Relaxed surfaces of HS3Cd3Cl (P21/m)

Miller indices refer to the conventional cell with roughly a = 4.2 Å, b = 4.1 Å, c = 21.8 Å, beta = 88.5°. A slab's termination, or an adsorbate's site, needn't be the most stable one. Unless it was free, the lattice is the bulk crystal's, which may come from another functional.

A (001) slab (6 Cd, 2 Cl, 2 H and 6 S atoms), relaxed in r2SCAN+rVV10:
16
Lattice="4.1719 0 0 0 4.1511 0 0 0 34.1713" pbc="T T F"
H 1.84 3.113 7.069
S 0.589 3.113 7.568
Cd 0.802 1.038 9.039
S 2.874 1.038 10.483
Cd 2.855 3.113 11.939
S 0.771 3.113 13.381
Cd 0.774 1.038 14.818
Cl 2.86 1.038 16.181
Cl 0.776 3.113 17.99
Cd 2.862 3.113 19.353
S 2.865 1.038 20.79
Cd 0.781 1.038 22.232
S 0.762 3.113 23.688
Cd 2.834 3.113 25.133
S 3.047 1.038 26.603
H 1.797 1.038 27.102

A (001) slab (6 Cd, 2 Cl, 2 H and 6 S atoms), relaxed in r2SCAN+rVV10:
16
Lattice="4.1719 0 0 0 4.1511 0 0 0 34.1409" pbc="T T F"
Cl 0.777 3.113 7.136
Cd 2.862 3.113 8.528
S 2.863 1.038 9.968
Cd 0.778 1.038 11.411
S 0.772 3.113 12.868
Cd 2.853 3.113 14.311
S 2.983 1.038 15.784
H 1.692 1.038 16.171
H 2.48 3.113 17.97
S 1.189 3.113 18.357
Cd 1.319 1.038 19.83
S 3.4 1.038 21.273
Cd 3.394 3.113 22.73
S 1.309 3.113 24.173
Cd 1.31 1.038 25.613
Cl 3.395 1.038 27.005

A (001) slab (12 Cd, 4 Cl, 4 H and 12 S atoms), relaxed in r2SCAN+rVV10 with the first 18 atoms held:
32
Lattice="4.1719 0 0 0 4.1511 0 0 0 55.7469" pbc="T T F"
Cl 2.861 1.038 16.178
Cl 0.775 3.113 17.993
Cd 2.861 3.113 19.354
S 2.861 1.038 20.79
Cd 0.776 1.038 22.23
S 0.771 3.113 23.684
Cd 2.852 3.113 25.125
S 2.981 1.038 26.594
H 1.691 1.038 26.981
H 2.48 3.113 28.766
S 1.191 3.113 29.152
Cd 1.32 1.038 30.622
S 3.401 1.038 32.063
Cd 3.396 3.113 33.517
S 1.311 3.113 34.957
Cd 1.311 1.038 36.393
Cl 3.397 1.038 37.754
Cl 1.311 3.113 39.569
H 1.84 3.113 7.069
S 0.589 3.113 7.568
Cd 0.802 1.038 9.039
S 2.874 1.038 10.483
Cd 2.855 3.113 11.939
S 0.771 3.113 13.381
Cd 0.774 1.038 14.818
Cd 3.398 3.113 40.928
S 3.4 1.038 42.366
Cd 1.316 1.038 43.808
S 1.298 3.113 45.264
Cd 3.37 3.113 46.708
S 3.583 1.038 48.178
H 2.332 1.038 48.678
